Relaxed structures: Pmc21 ScAlN2(110) [wurtzite (10-10)] on I-42d CuInSe2(110)

3 cells of ScAlN2(110) on 2 of CuInSe2(110), with [1-11] along [1-10]; the film is strained by −1.4% and −4.0% in the plane and +3.1% along its normal. The learned potential PET-MAD placed the film on the substrate, for up to three pairs of terminations. DFT then relaxed up to 6 Å on each side of the interface, with the rest of the substrate held and the rest of the film rigid, and the same atoms of each slab alone.

The interface (42 Al, 22 Cu, 22 In, 84 N, 42 Sc and 44 Se atoms), relaxed in r2SCAN+rVV10:
256
Lattice="4.7131 6.689 0 -9.4933 6.689 0 0 0 56" pbc="T T F"
Se -6.941 7.616 7.062
Se 0.162 7.616 7.062
Se -2.388 4.078 7.228
Se -4.778 10.767 7.228
In -9.012 6.515 7.933
In -1.908 6.515 7.933
Cu -6.826 9.763 7.95
Cu 0.277 9.763 7.95
Cu -6.184 6.815 9.171
Cu 0.919 6.815 9.171
Se -5.91 4.343 9.274
Se 1.193 4.343 9.274
In -1.187 3.265 9.375
In -3.577 9.954 9.375
Se -3.761 7.378 9.506
Se 3.342 7.378 9.506
Se -7.209 7.451 11.274
Se -0.106 7.451 11.274
In -4.744 3.377 11.398
In 2.359 3.377 11.398
Cu -2.399 6.683 11.381
Cu 4.705 6.683 11.381
Se -2.302 4.273 11.532
Se -4.692 10.962 11.532
Se -1.115 0.937 13.322
Se -3.506 7.626 13.322
Cu -1.195 3.345 13.446
In -5.942 6.689 13.446
In 1.161 6.689 13.446
Cu -3.585 10.034 13.446
Se 1.099 4.08 13.569
Se -1.291 10.769 13.569
Se -2.453 4.08 15.368
Se -4.843 10.769 15.368
In 0 0 15.492
Cu -4.747 3.344 15.492
Cu 2.357 3.344 15.492
In -2.39 6.689 15.492
Se -7.057 7.626 15.615
Se 0.046 7.626 15.615
Se -5.862 4.282 17.414
Se 1.241 4.282 17.414
In -1.195 3.345 17.537
Cu -5.942 6.689 17.537
Cu 1.161 6.689 17.537
In -3.585 10.034 17.537
Se -3.648 7.424 17.661
Se 3.455 7.424 17.661
Se -7.199 7.424 19.459
Se -0.096 7.424 19.459
Cu 0 0 19.583
In -4.747 3.344 19.583
In 2.357 3.344 19.583
Cu -2.39 6.689 19.583
Se -2.31 4.282 19.706
Se -4.701 10.971 19.706
Se -1.115 0.937 21.505
Se -3.506 7.626 21.505
Cu -1.195 3.345 21.629
In -5.942 6.689 21.629
In 1.161 6.689 21.629
Cu -3.585 10.034 21.629
Se 1.099 4.08 21.752
Se -1.291 10.769 21.752
Se -2.554 4.115 23.411
Se -4.926 10.761 23.471
Cu -0.045 9.86 23.616
In -2.387 6.709 23.663
In -4.774 13.348 23.686
Cu 2.246 3.456 23.803
Se -7.09 7.708 23.754
Se 0.089 7.499 23.871
Se -5.902 4.258 25.405
In -1.276 3.313 25.491
Cu -5.882 6.655 25.501
In -3.634 10.116 25.645
Se 1.151 4.163 25.837
Se 3.388 7.448 25.84
Se -3.646 7.499 25.824
Cu 1.081 6.611 25.937
Cu -1.865 6.64 27.169
Se -5.236 11.224 27.32
Se -2.421 4.366 27.545
Se -6.902 6.829 27.658
Se -0.021 7.929 27.735
In -5.066 3.839 27.825
In -7.072 9.379 27.807
Cu -0.413 0.837 27.984
N -0.432 1.233 29.798
Sc -1.313 3.151 29.805
N -5.498 4.482 29.791
Sc -4.247 11.812 29.785
Sc -2.776 7.462 29.884
N -7.16 9.398 29.917
Al -5.992 6.266 29.997
N -3.575 9.885 30.098
Al 0.491 8.051 30.171
N -2.107 5.561 30.287
N 1.098 6.29 30.309
Al 1.83 4.461 30.449
N -7.627 6.37 30.774
Al -8.336 8.153 30.795
N -1.193 8.345 30.851
Sc -5.295 9.211 30.939
Al -1.932 10.092 30.89
N -2.948 2.528 31.001
N 0.14 3.882 31.006
Sc -3.732 4.645 30.991
Sc 2.885 6.976 31.041
N -4.61 7.105 30.967
Al -0.485 5.655 31.132
N -5.921 11.638 31.132
N 1.076 1.556 32.804
Sc -7.61 5.845 32.782
N -2.061 10.484 32.787
Al -4.476 6.821 32.931
Sc -1.286 8.021 32.901
Al -2.845 2.307 32.984
Sc 0.27 3.536 32.972
N -3.935 5.008 32.986
N -0.499 6.03 32.991
N 2.456 7.221 33.05
N -5.47 9.429 32.999
Al -5.963 11.255 33.015
N 1.865 4.491 33.828
N -6.105 6.724 33.819
N 0.229 8.972 33.839
Al -5.214 4.029 33.888
Al 1.14 6.24 33.918
Al -6.799 8.479 33.882
Sc -0.507 0.746 34.014
Sc -2.181 5.23 33.99
N -3.055 7.627 34.015
Sc -3.708 9.7 33.968
N -4.575 12.08 34.047
N -1.484 3.168 34.052
Sc 1.77 4.097 35.845
N -5.355 4.291 35.814
Sc -6.13 6.326 35.845
N 0.952 6.52 35.814
Sc 0.177 8.556 35.845
N -6.948 8.75 35.814
Al -1.388 2.85 35.947
Al -2.981 7.309 35.947
Al -4.575 11.768 35.947
N -0.835 1.04 36
N -2.428 5.5 36
N -4.022 9.959 36
N -3.021 2.793 36.821
N 3.285 5.023 36.821
N -4.614 7.252 36.821
Al -3.743 4.535 36.876
Al 2.564 6.765 36.876
Al -5.336 8.994 36.876
N 0.03 3.67 37.007
Sc -0.669 5.743 36.975
N -7.87 5.899 37.007
Sc -8.569 7.973 36.975
N -1.563 8.129 37.007
Sc -2.263 10.202 36.975
Sc -3.024 2.401 38.83
N -3.843 4.825 38.799
Sc -4.618 6.861 38.83
N 2.463 7.055 38.799
N -5.436 9.285 38.799
Sc -6.211 11.32 38.83
Al 0.124 3.384 38.932
Al -7.776 5.614 38.932
Al -1.469 7.843 38.932
N 0.677 1.575 38.985
N -0.917 6.034 38.985
N -2.51 10.493 38.985
N -1.509 3.328 39.806
N -3.103 7.787 39.806
N -4.696 12.246 39.806
Al -0.637 0.61 39.861
Al -2.231 5.069 39.861
Al -3.824 9.529 39.861
Sc -5.464 4.048 39.96
N 1.542 4.204 39.992
Sc 0.843 6.278 39.96
N -6.358 6.434 39.992
Sc -7.057 8.507 39.96
N -0.052 8.663 39.992
N -0.738 0.9 41.784
Sc -1.512 2.936 41.815
N -2.331 5.36 41.784
Sc -3.106 7.395 41.815
N -3.925 9.819 41.784
Sc -4.699 11.855 41.815
Al 1.636 3.919 41.917
Al -6.264 6.148 41.917
Al 0.042 8.378 41.917
N -5.711 4.339 41.97
N 0.595 6.569 41.97
N -7.305 8.798 41.97
N 0.003 3.862 42.791
Al -0.719 5.604 42.846
N -7.897 6.092 42.791
Al -8.619 7.834 42.846
N -1.591 8.321 42.791
Al -2.312 10.063 42.846
Sc -3.952 4.582 42.945
Sc 2.354 6.812 42.945
Sc -5.545 9.042 42.945
N -3.253 2.509 42.977
N 3.054 4.739 42.977
N -4.846 6.968 42.977
N 0.72 1.413 44.746
N -0.874 5.872 44.746
N -2.467 10.332 44.746
Sc -0.059 3.459 44.794
Sc -7.959 5.689 44.794
Sc -1.652 7.919 44.794
Al 3.099 4.448 44.911
Al -4.801 6.677 44.911
Al 1.505 8.907 44.911
N -4.24 4.86 44.97
N 2.067 7.09 44.97
N -5.833 9.319 44.97
N 1.46 4.363 45.777
Al 0.726 6.098 45.779
N -6.44 6.593 45.777
Al -7.174 8.327 45.779
N -0.133 8.822 45.777
Al -0.867 10.557 45.779
Sc -0.873 0.663 45.905
Sc -2.466 5.123 45.905
Sc -4.06 9.582 45.905
N -1.807 3.046 45.955
N -3.401 7.506 45.955
N -4.994 11.965 45.955
N -5.775 4.126 47.713
N 0.531 6.355 47.713
N -7.369 8.585 47.713
Sc 1.399 3.955 47.829
Sc -6.5 6.185 47.829
Sc -0.194 8.415 47.829
N -1.15 0.964 47.949
Al -1.743 2.77 47.938
N -2.743 5.424 47.949
Al -3.336 7.229 47.938
N -4.337 9.883 47.949
Al -4.93 11.689 47.938
Al -4.066 4.295 48.41
Al 2.24 6.525 48.41
Al -5.659 8.755 48.41
N -3.395 2.681 48.774
N 2.912 4.911 48.774
N -4.988 7.14 48.774
N -0.362 3.639 48.858
N -8.262 5.869 48.858
N -1.955 8.098 48.858
Sc 0.594 1.118 48.957
Sc -0.999 5.577 48.957
Sc -2.593 10.036 48.957

The strained slab of Pmc21 ScAlN2(110) [wurtzite (10-10)] alone (42 Al, 84 N and 42 Sc atoms), relaxed in r2SCAN+rVV10:
168
Lattice="4.7131 6.689 0 -9.4933 6.689 0 0 0 33.6" pbc="T T F"
Sc -1.151 3.002 7.241
Sc -2.744 7.462 7.241
Sc -4.337 11.922 7.241
N -0.419 1.129 7.363
N -5.355 4.507 7.426
N -2.013 5.589 7.363
N 0.952 6.735 7.426
N -6.948 8.965 7.426
N -3.606 10.048 7.362
Al 2.038 3.952 7.771
Al -5.862 6.183 7.771
Al 0.445 8.412 7.771
N 0.298 3.996 8.237
N -7.602 6.226 8.238
N -1.295 8.456 8.237
Al -0.383 5.761 8.262
Al -8.284 7.991 8.263
Al -1.977 10.221 8.262
Sc -3.577 4.705 8.371
Sc 2.73 6.934 8.371
Sc -5.17 9.165 8.371
N -2.837 2.668 8.485
N -4.43 7.127 8.485
N -6.024 11.586 8.485
N 1.078 1.559 10.241
N -0.515 6.018 10.241
N -2.109 10.477 10.241
Sc 0.272 3.576 10.276
Sc -7.628 5.805 10.276
Sc -1.322 8.036 10.275
Al -2.826 2.332 10.415
N -3.887 4.99 10.425
Al -4.419 6.791 10.415
N 2.419 7.22 10.425
N -5.481 9.449 10.425
Al -6.013 11.251 10.415
N 1.812 4.492 11.224
N -6.088 6.722 11.224
N 0.219 8.952 11.224
Al -5.212 4.021 11.283
Al 1.094 6.251 11.283
Al -6.806 8.481 11.283
Sc -0.541 0.77 11.395
Sc -2.134 5.23 11.395
Sc -3.727 9.689 11.395
N -1.439 3.168 11.452
N -3.032 7.627 11.452
N -4.626 12.087 11.452
Sc 1.763 4.097 13.25
N -5.362 4.291 13.219
Sc -6.137 6.326 13.25
N 0.944 6.52 13.219
Sc 0.17 8.556 13.25
N -6.956 8.75 13.219
N -0.842 1.04 13.404
Al -1.395 2.85 13.351
N -2.436 5.5 13.404
Al -2.989 7.309 13.351
N -4.029 9.959 13.404
Al -4.582 11.768 13.351
N -3.028 2.793 14.225
N 3.278 5.023 14.225
N -4.622 7.252 14.225
Al -3.75 4.535 14.281
Al 2.557 6.765 14.281
Al -5.343 8.994 14.281
N 0.023 3.67 14.411
Sc -0.677 5.743 14.379
N -7.877 5.899 14.411
Sc -8.576 7.973 14.379
N -1.571 8.129 14.411
Sc -2.27 10.202 14.379
Sc -3.032 2.401 16.235
N -3.85 4.825 16.204
Sc -4.625 6.861 16.235
N 2.456 7.055 16.204
N -5.444 9.285 16.204
Sc -6.218 11.32 16.235
Al 0.117 3.384 16.336
Al -7.783 5.614 16.336
Al -1.477 7.843 16.336
N 0.669 1.575 16.389
N -0.924 6.034 16.389
N -2.517 10.493 16.389
N -1.517 3.327 17.21
N -3.11 7.787 17.21
N -4.703 12.246 17.21
Al -0.645 0.61 17.266
Al -2.238 5.069 17.266
Al -3.832 9.529 17.266
Sc -5.471 4.048 17.364
N 1.534 4.204 17.396
Sc 0.835 6.278 17.364
N -6.365 6.434 17.396
Sc -7.065 8.507 17.364
N -0.059 8.663 17.396
N -0.745 0.9 19.189
Sc -1.52 2.936 19.22
N -2.339 5.36 19.189
Sc -3.113 7.395 19.22
N -3.932 9.819 19.189
Sc -4.707 11.855 19.22
Al 1.628 3.919 19.321
Al -6.271 6.148 19.321
Al 0.035 8.378 19.321
N -5.719 4.339 19.374
N 0.588 6.569 19.374
N -7.312 8.798 19.374
N -0.005 3.862 20.195
N -7.905 6.092 20.195
N -1.598 8.321 20.195
Sc -3.959 4.582 20.349
Al -0.726 5.604 20.251
Sc 2.347 6.812 20.349
Al -8.626 7.834 20.251
Sc -5.553 9.042 20.349
Al -2.32 10.063 20.251
N -3.26 2.509 20.381
N 3.046 4.739 20.381
N -4.854 6.968 20.381
N 0.713 1.413 22.15
Sc -0.066 3.459 22.198
Sc -7.966 5.689 22.198
N -0.881 5.872 22.15
Sc -1.66 7.919 22.198
N -2.474 10.332 22.15
Al 3.092 4.448 22.315
Al -4.808 6.677 22.315
Al 1.498 8.907 22.315
N -4.247 4.86 22.374
N 2.059 7.09 22.374
N -5.841 9.319 22.374
N 1.453 4.363 23.181
Al 0.719 6.098 23.183
N -6.447 6.593 23.181
Al -7.181 8.327 23.183
N -0.141 8.822 23.181
Al -0.875 10.557 23.183
Sc -0.88 0.663 23.31
Sc -2.474 5.123 23.31
Sc -4.067 9.582 23.31
N -1.815 3.046 23.359
N -3.408 7.506 23.359
N -5.002 11.965 23.359
N -5.783 4.126 25.117
N 0.524 6.355 25.117
N -7.376 8.585 25.117
Sc 1.392 3.955 25.233
Sc -6.508 6.185 25.233
Sc -0.201 8.414 25.233
Al -1.75 2.77 25.343
Al -3.344 7.229 25.343
Al -4.937 11.689 25.343
N -1.157 0.964 25.353
N -2.751 5.424 25.353
N -4.344 9.883 25.353
Al -4.074 4.295 25.814
Al 2.233 6.525 25.814
Al -5.667 8.755 25.814
N -3.402 2.681 26.178
N 2.904 4.911 26.178
N -4.996 7.14 26.178
N -0.369 3.639 26.262
N -8.269 5.869 26.262
N -1.963 8.098 26.262
Sc 0.587 1.118 26.362
Sc -1.007 5.577 26.362
Sc -2.6 10.036 26.362
